Relaxed structures: P-4m2 InGaP2(112) [zincblende (110)] on R3m MoS2(0001)

2 cells of InGaP2(112) on 10 of MoS2(0001), with [1-10] along [10-10]; the film is strained by −1.0% and −2.3% in the plane and +1.4% along its normal. The learned potential PET-MAD placed the film on the substrate, for up to three pairs of terminations. DFT then relaxed up to 6 Å on each side of the interface, with the rest of the substrate held and the rest of the film rigid, and the same atoms of each slab alone.

The interface (22 Ga, 22 In, 40 Mo, 44 P and 80 S atoms), relaxed in r2SCAN+rVV10:
208
Lattice="0 5.5037 0 -15.8878 0 0 0 0 60.48" pbc="T T F"
S -14.301 0.926 7.526
S -11.123 0.926 7.526
S -7.946 0.926 7.526
S -4.768 0.926 7.526
S -1.591 0.926 7.526
S -12.712 3.678 7.526
S -9.535 3.678 7.526
S -6.357 3.678 7.526
S -3.18 3.678 7.526
S -0.002 3.678 7.526
Mo -12.713 0.008 9.08
Mo -9.535 0.008 9.08
Mo -6.358 0.008 9.08
Mo -3.18 0.008 9.08
Mo -0.003 0.008 9.08
Mo -14.302 2.76 9.08
Mo -11.124 2.76 9.08
Mo -7.946 2.76 9.08
Mo -4.769 2.76 9.08
Mo -1.591 2.76 9.08
S -14.301 0.927 10.634
S -11.123 0.927 10.634
S -7.946 0.927 10.634
S -4.768 0.927 10.634
S -1.591 0.927 10.634
S -12.712 3.679 10.634
S -9.535 3.679 10.634
S -6.357 3.679 10.634
S -3.179 3.679 10.634
S -0.002 3.679 10.634
S -12.71 0 13.669
S -9.533 0 13.669
S -6.355 0 13.669
S -3.178 0 13.669
S 0 0 13.669
S -14.299 2.752 13.669
S -11.121 2.752 13.669
S -7.944 2.752 13.669
S -4.766 2.752 13.669
S -1.589 2.752 13.669
Mo -12.71 1.835 15.223
Mo -9.533 1.835 15.223
Mo -6.355 1.835 15.223
Mo -3.178 1.835 15.223
Mo 0 1.835 15.223
Mo -14.299 4.586 15.223
Mo -11.121 4.586 15.223
Mo -7.944 4.586 15.223
Mo -4.766 4.586 15.223
Mo -1.589 4.586 15.223
S -12.71 0 16.778
S -9.533 0 16.778
S -6.355 0 16.778
S -3.178 0 16.778
S 0 0 16.778
S -14.299 2.752 16.778
S -11.121 2.752 16.778
S -7.944 2.752 16.778
S -4.766 2.752 16.778
S -1.589 2.752 16.778
S -12.71 1.835 19.871
S -9.533 1.835 19.871
S -6.355 1.835 19.871
S -3.178 1.835 19.871
S 0 1.835 19.871
S -14.299 4.586 19.871
S -11.121 4.586 19.871
S -7.944 4.586 19.871
S -4.766 4.586 19.871
S -1.589 4.586 19.871
Mo -14.299 0.917 21.426
Mo -11.121 0.917 21.426
Mo -7.944 0.917 21.426
Mo -4.766 0.917 21.426
Mo -1.589 0.917 21.426
Mo -12.71 3.669 21.426
Mo -9.533 3.669 21.426
Mo -6.355 3.669 21.426
Mo -3.178 3.669 21.426
Mo 0 3.669 21.426
S -12.71 1.835 22.981
S -9.533 1.835 22.981
S -6.355 1.835 22.981
S -3.178 1.835 22.981
S 0 1.835 22.981
S -14.299 4.586 22.981
S -11.121 4.586 22.981
S -7.944 4.586 22.981
S -4.766 4.586 22.981
S -1.589 4.586 22.981
S -14.302 0.901 26.018
S -11.126 0.892 26.017
S -7.947 0.88 26.015
S -4.766 0.883 26.015
S -1.589 0.897 26.022
S -9.538 3.65 26.003
S -6.357 3.648 25.999
S -12.712 3.656 26.011
S -3.177 3.652 26.009
S -0.003 3.659 26.016
Mo -7.946 2.726 27.544
Mo -4.771 2.728 27.549
Mo -14.3 2.743 27.563
Mo -11.122 2.733 27.558
Mo -1.592 2.737 27.566
Mo -12.713 5.484 27.574
Mo -9.539 5.473 27.572
Mo -6.356 5.469 27.572
Mo -3.178 5.478 27.574
Mo 0 5.488 27.576
S -14.3 0.917 29.112
S -11.126 0.905 29.125
S -7.95 0.898 29.121
S -4.766 0.9 29.12
S -1.588 0.909 29.127
S -12.705 3.646 29.124
S -9.525 3.632 29.11
S -6.362 3.626 29.103
S -3.192 3.637 29.116
S -0.003 3.649 29.132
P -14.042 5.064 32.065
P -6.072 5.071 32.092
P -10.318 4.821 32.236
P -2.351 4.828 32.248
In -8.248 0.655 32.629
In -0.303 0.67 32.665
Ga -12.134 0.627 32.804
Ga -4.169 0.632 32.823
P -12.086 2.38 34.326
P -4.138 2.387 34.337
In -14.166 3.791 34.276
In -6.23 3.782 34.28
Ga -10.174 3.765 34.356
Ga -2.232 3.773 34.368
P -8.292 2.355 34.475
P -0.344 2.372 34.495
P -10.125 5.113 36.325
P -2.18 5.121 36.332
In -12.21 1.004 36.446
Ga -8.215 0.993 36.434
In -4.271 1.002 36.448
Ga -0.267 0.995 36.44
P -14.27 5.08 36.479
P -6.33 5.077 36.479
P -8.158 2.363 38.366
P -0.214 2.363 38.366
P -12.301 2.373 38.543
P -4.357 2.373 38.543
Ga -14.204 3.759 38.451
In -10.226 3.771 38.458
Ga -6.26 3.759 38.451
In -2.282 3.771 38.458
P -14.141 5.114 40.398
P -6.198 5.114 40.398
Ga -12.244 1.007 40.484
In -8.265 1.019 40.491
Ga -4.3 1.007 40.484
In -0.321 1.019 40.491
P -10.341 5.125 40.576
P -2.397 5.125 40.576
P -12.181 2.363 42.431
P -4.237 2.363 42.431
In -14.249 3.771 42.523
Ga -10.284 3.759 42.516
In -6.305 3.771 42.523
Ga -2.34 3.759 42.516
P -8.381 2.373 42.608
P -0.437 2.373 42.608
Ga -8.324 1.007 44.548
Ga -0.38 1.007 44.548
P -10.221 5.114 44.463
P -2.277 5.114 44.463
In -12.289 1.019 44.555
In -4.345 1.019 44.555
P -14.365 5.125 44.64
P -6.421 5.125 44.64
P -8.261 2.363 46.495
P -0.318 2.363 46.495
Ga -14.307 3.759 46.58
In -10.329 3.771 46.587
Ga -6.364 3.759 46.58
In -2.385 3.771 46.587
P -12.405 2.373 46.672
P -4.461 2.373 46.672
Ga -12.35 0.988 48.586
In -8.352 1.005 48.587
Ga -4.406 0.988 48.586
In -0.408 1.005 48.587
P -14.242 5.074 48.556
P -6.298 5.074 48.556
P -10.433 5.111 48.716
P -2.49 5.111 48.716
P -12.277 2.376 50.524
P -4.333 2.376 50.524
P -8.478 2.357 50.716
P -0.534 2.357 50.716
Ga -10.373 3.755 50.689
Ga -2.429 3.755 50.689
In -14.353 3.775 50.762
In -6.409 3.775 50.762
Ga -8.441 0.601 52.242
Ga -0.497 0.601 52.242
In -12.334 0.646 52.307
In -4.39 0.646 52.307
P -10.284 4.832 52.816
P -2.34 4.832 52.816
P -14.467 5.054 52.984
P -6.523 5.054 52.984

The strained slab of P-4m2 InGaP2(112) [zincblende (110)] alone (22 Ga, 22 In and 44 P atoms), relaxed in r2SCAN+rVV10:
88
Lattice="0 5.5037 0 -15.8878 0 0 0 0 34.56" pbc="T T F"
P -14.044 5.064 6.8
P -6.1 5.064 6.799
P -10.302 4.818 6.986
P -2.358 4.818 6.986
In -8.245 0.635 7.475
In -0.302 0.635 7.475
Ga -12.134 0.603 7.573
Ga -4.19 0.603 7.573
In -14.168 3.783 9.017
In -6.223 3.783 9.017
P -12.091 2.366 9.091
P -4.147 2.366 9.091
Ga -10.187 3.76 9.112
Ga -2.243 3.76 9.112
P -8.292 2.368 9.269
P -0.348 2.368 9.269
P -10.132 5.11 11.086
P -2.188 5.11 11.086
In -12.219 0.998 11.214
Ga -8.216 0.985 11.208
In -4.275 0.998 11.214
Ga -0.273 0.985 11.208
P -14.275 5.069 11.234
P -6.331 5.069 11.234
P -8.163 2.359 13.128
P -0.219 2.359 13.128
Ga -14.209 3.756 13.214
In -10.231 3.767 13.221
Ga -6.266 3.756 13.214
In -2.287 3.767 13.221
P -12.307 2.369 13.306
P -4.363 2.369 13.306
Ga -12.249 1.004 15.246
Ga -4.306 1.004 15.246
P -14.147 5.111 15.161
P -6.203 5.111 15.161
In -8.271 1.015 15.253
In -0.327 1.015 15.253
P -10.347 5.121 15.338
P -2.403 5.121 15.338
P -12.187 2.359 17.193
P -4.243 2.359 17.193
In -14.255 3.767 17.285
Ga -10.289 3.756 17.278
In -6.311 3.767 17.285
Ga -2.345 3.756 17.278
P -8.386 2.369 17.37
P -0.443 2.369 17.37
P -10.227 5.111 19.225
P -2.283 5.111 19.225
In -12.295 1.015 19.317
Ga -8.329 1.004 19.31
In -4.351 1.015 19.317
Ga -0.385 1.004 19.31
P -14.37 5.121 19.402
P -6.426 5.121 19.402
P -8.267 2.359 21.257
P -0.323 2.359 21.257
Ga -14.313 3.756 21.343
In -10.335 3.767 21.35
Ga -6.369 3.756 21.343
In -2.391 3.767 21.35
P -12.41 2.369 21.435
P -4.466 2.369 21.435
Ga -12.356 0.984 23.348
In -8.357 1.002 23.35
Ga -4.412 0.984 23.348
In -0.413 1.002 23.35
P -14.248 5.071 23.318
P -6.304 5.071 23.318
P -10.439 5.108 23.478
P -2.495 5.108 23.478
P -12.282 2.373 25.286
P -4.338 2.373 25.286
P -8.483 2.353 25.478
P -0.539 2.353 25.478
In -14.358 3.772 25.524
Ga -10.379 3.752 25.451
In -6.414 3.772 25.524
Ga -2.435 3.752 25.451
Ga -8.446 0.597 27.005
Ga -0.503 0.597 27.005
In -12.339 0.642 27.069
In -4.395 0.642 27.069
P -10.29 4.828 27.578
P -2.346 4.828 27.578
P -14.472 5.05 27.746
P -6.528 5.05 27.746
